Relaxed structures from a DFT study of W vacancy in W5Si3 (I4/mcm)

They can include metastable forms and reference structures, such as a clean host or a free molecule. Learned potentials proposed many of the starting structures, and made any amorphous part.

A periodic cell (Si48W79), relaxed in r2SCAN:
127
Lattice="9.6182 -9.6182 0 -9.6182 -9.6182 0 9.6182 0 -9.881" pbc="T T T"
W 10.346 -7.465 -9.88
Si 8.012 -6.415 -9.858
W 12.274 -5.536 -9.88
W 6.962 -4.081 -9.88
Si 11.225 -3.202 -9.858
W 8.891 -2.152 -9.88
Si 6.414 -11.222 -9.836
Si 3.205 -8.013 -9.836
Si 4.803 -14.435 -8.65
W 9.618 -14.427 -8.651
Si -0.008 -9.624 -8.65
Si 9.626 -9.611 -8.65
W 14.427 -9.618 -8.687
Si 4.816 -4.8 -8.65
W 9.618 -4.809 -8.639
W 4.809 -9.617 -8.463
Si 6.419 -17.627 -7.418
W 8.891 -17.088 -7.411
W 6.957 -15.154 -7.411
W 2.667 -13.671 -7.403
W 12.279 -13.699 -7.411
Si 8.004 -12.812 -7.406
W 5.513 -12.276 -7.433
W 0.757 -11.76 -7.403
W 10.346 -11.766 -7.411
Si 12.818 -11.227 -7.418
W 7.467 -10.321 -7.433
W 2.151 -8.914 -7.433
W 11.776 -8.888 -7.419
W 8.862 -7.475 -7.403
W 4.106 -6.959 -7.433
W 13.698 -6.967 -7.419
Si 1.615 -6.423 -7.405
Si 11.23 -6.421 -7.415
W 6.952 -5.565 -7.403
Si 8.006 -3.196 -7.415
W 5.539 -2.651 -7.419
W 7.46 -0.729 -7.419
Si 3.266 -11.161 -7.166
Si 6.352 -8.075 -7.166
Si 4.809 -14.441 -6.176
W 9.618 -14.427 -6.182
Si -0.014 -9.618 -6.176
Si 9.632 -9.618 -6.176
W 14.427 -9.618 -6.176
Si 4.809 -4.794 -6.176
W 9.618 -4.809 -6.17
Si 6.352 -11.161 -5.186
Si 3.266 -8.075 -5.186
Si 3.2 -17.627 -4.935
W 5.539 -16.585 -4.933
W 2.661 -15.154 -4.941
W 6.952 -13.67 -4.949
Si 1.615 -12.812 -4.947
W 4.106 -12.276 -4.919
W -0.728 -11.766 -4.941
W 8.862 -11.76 -4.949
Si -3.2 -11.227 -4.935
W 2.151 -10.321 -4.919
W 11.776 -10.347 -4.933
W -2.158 -8.888 -4.933
W 7.467 -8.914 -4.919
W 0.756 -7.475 -4.949
W 10.346 -7.469 -4.941
W 5.513 -6.959 -4.919
Si -1.612 -6.421 -4.937
Si 8.004 -6.423 -4.947
W 2.667 -5.565 -4.949
W 6.957 -4.081 -4.941
Si 1.612 -3.196 -4.937
W 4.08 -2.651 -4.933
W 4.809 -9.618 -3.889
W 0 -14.427 -3.701
Si 4.816 -14.435 -3.702
W -4.809 -9.618 -3.665
Si -0.008 -9.611 -3.702
Si 9.627 -9.624 -3.702
W 0 -4.809 -3.713
Si 4.803 -4.8 -3.702
W 2.157 -18.512 -2.457
W 4.086 -16.584 -2.457
Si 1.617 -16.044 -2.462
W 2.66 -13.7 -2.472
Si -1.617 -12.809 -2.462
Si 8.012 -12.82 -2.494
W -4.086 -12.27 -2.457
W 5.556 -12.275 -2.472
W 0.727 -11.767 -2.472
Si 3.205 -11.222 -2.516
W 7.467 -10.365 -2.472
W -2.157 -10.341 -2.457
W 2.152 -8.871 -2.472
Si 6.413 -8.013 -2.516
W -0.728 -7.465 -2.473
W 8.891 -7.469 -2.472
W 4.063 -6.96 -2.472
Si 1.607 -6.415 -2.494
W -2.656 -5.536 -2.473
W 6.958 -5.536 -2.472
W 2.656 -4.081 -2.473
W 0.728 -2.152 -2.473
Si -3.201 -8.009 -2.428
Si 3.201 -1.608 -2.428
W 4.809 -9.618 -1.341
W 0 -14.427 -1.236
Si 4.812 -14.427 -1.236
Si 0 -9.615 -1.236
Si 9.618 -9.62 -1.236
W 0 -4.809 -1.236
Si 4.806 -4.809 -1.236
W -4.809 -9.618 -1.13
W 0.727 -17.087 0.001
Si -1.617 -16.044 -0.01
W 2.66 -15.154 0.001
W -2.66 -13.7 0.001
Si 1.617 -12.809 -0.01
W -5.556 -12.275 0
W 4.086 -12.27 -0.014
W -0.727 -11.767 0.001
Si 6.417 -11.226 -0.043
W -7.467 -10.364 0
W 2.157 -10.341 -0.014
W -2.151 -8.871 0.001
W 7.461 -8.894 -0.014
Si 3.201 -8.009 -0.043
W -4.062 -6.96 0
W 5.532 -6.965 -0.014

A periodic cell (Si48W79), relaxed in r2SCAN:
127
Lattice="9.6182 -9.6182 0 -9.6182 -9.6182 0 9.6182 0 -9.881" pbc="T T T"
Si 7.994 -16.042 -9.858
W 12.273 -15.158 -9.875
W 13.689 -12.278 -9.855
Si 6.42 -11.239 -9.863
W 2.157 -10.352 -9.867
W 17.087 -8.896 -9.873
Si 12.81 -8.002 -9.859
W 10.337 -7.467 -9.875
W 6.966 -4.081 -9.863
Si 11.227 -3.199 -9.875
W 8.893 -2.154 -9.878
W 4.795 -9.616 -8.651
Si 4.815 -14.429 -8.646
W 9.615 -14.427 -8.646
Si 0.003 -9.626 -8.643
Si 9.624 -9.623 -8.649
W 14.435 -9.619 -8.644
Si 4.81 -4.811 -8.645
W 9.613 -4.822 -8.646
W 5.537 -12.278 -7.472
Si 6.429 -17.62 -7.392
W 8.893 -17.092 -7.406
W 6.942 -15.142 -7.399
W 2.662 -13.729 -7.439
W 12.273 -13.699 -7.408
Si 8.002 -12.81 -7.398
W 0.748 -11.78 -7.398
W 10.342 -11.768 -7.406
Si 12.813 -11.229 -7.411
W 7.467 -10.34 -7.418
W 2.152 -8.882 -7.439
W 11.771 -8.891 -7.403
Si 6.417 -8.015 -7.405
W 8.884 -7.467 -7.42
W 4.087 -6.958 -7.412
W 13.717 -6.947 -7.4
Si 1.612 -6.421 -7.413
Si 11.234 -6.439 -7.4
W 6.962 -5.544 -7.403
Si 8.012 -3.196 -7.414
W 5.539 -2.658 -7.407
W 7.476 -0.732 -7.404
Si 3.215 -11.256 -7.331
W 9.612 -14.433 -6.173
Si 0.022 -9.633 -6.173
W 4.776 -9.622 -6.175
Si 9.612 -9.618 -6.175
W 14.431 -9.621 -6.175
Si 4.809 -4.807 -6.175
W 9.638 -4.8 -6.174
Si 4.765 -14.313 -6.148
Si 3.198 -17.61 -4.941
W 5.535 -16.558 -4.941
Si 7.994 -16.041 -4.941
W 2.659 -15.128 -4.941
W 6.936 -13.681 -4.941
Si 1.74 -12.784 -4.941
Si 11.213 -12.806 -4.941
W -0.696 -11.79 -4.941
W 8.847 -11.757 -4.941
Si 6.24 -11.316 -4.941
Si -3.18 -11.235 -4.941
W 2.189 -10.311 -4.941
W 11.765 -10.35 -4.941
W -2.143 -8.889 -4.941
W 7.441 -8.945 -4.941
Si 3.198 -7.97 -4.941
W 0.739 -7.483 -4.941
W 10.33 -7.483 -4.941
W 5.541 -6.962 -4.941
Si 8.012 -6.434 -4.941
W 2.652 -5.517 -4.941
W 6.961 -4.089 -4.941
W 4.079 -2.653 -4.941
W 0.02 -14.419 -3.708
Si 4.765 -14.313 -3.734
W -4.806 -9.621 -3.707
Si 0.022 -9.633 -3.708
W 4.776 -9.622 -3.706
Si 9.612 -9.618 -3.706
W -0.006 -4.815 -3.708
Si 4.809 -4.807 -3.706
Si 3.215 -11.256 -2.551
W 2.153 -18.509 -2.478
W 4.099 -16.565 -2.482
Si 1.615 -16.058 -2.481
Si -1.606 -12.814 -2.468
Si 8.002 -12.81 -2.483
W -4.079 -12.276 -2.475
W 0.748 -11.78 -2.484
W -2.142 -10.351 -2.477
W 7.467 -10.34 -2.464
Si -3.189 -8.002 -2.489
Si 6.417 -8.014 -2.476
W -0.725 -7.474 -2.475
W 8.884 -7.467 -2.461
W 4.087 -6.958 -2.47
Si 1.612 -6.421 -2.469
W -2.676 -5.523 -2.483
W 6.962 -5.544 -2.478
W 2.655 -4.08 -2.473
W 0.724 -2.149 -2.475
Si 3.194 -1.611 -2.47
W 2.662 -13.729 -2.442
W 5.538 -12.278 -2.409
W 2.152 -8.882 -2.442
W -0.006 -14.441 -1.235
Si 4.815 -14.429 -1.235
W -4.802 -9.618 -1.238
Si 0.003 -9.626 -1.238
W 4.795 -9.616 -1.231
Si 9.624 -9.623 -1.232
W -0.004 -4.809 -1.235
Si 4.81 -4.811 -1.236
W 0.719 -17.086 -0.006
W -2.653 -13.699 -0.018
Si 1.609 -12.817 -0.007
W -5.547 -12.278 -0.026
W -0.725 -11.772 -0.003
Si 6.42 -11.239 -0.018
W 2.157 -10.352 -0.014
W -2.149 -8.896 -0.008
Si -6.427 -8.002 -0.023
W -4.085 -6.961 -0.001
W 5.534 -6.961 0.001
Si -1.624 -6.424 -0.023
W 2.655 -5.54 -0.006
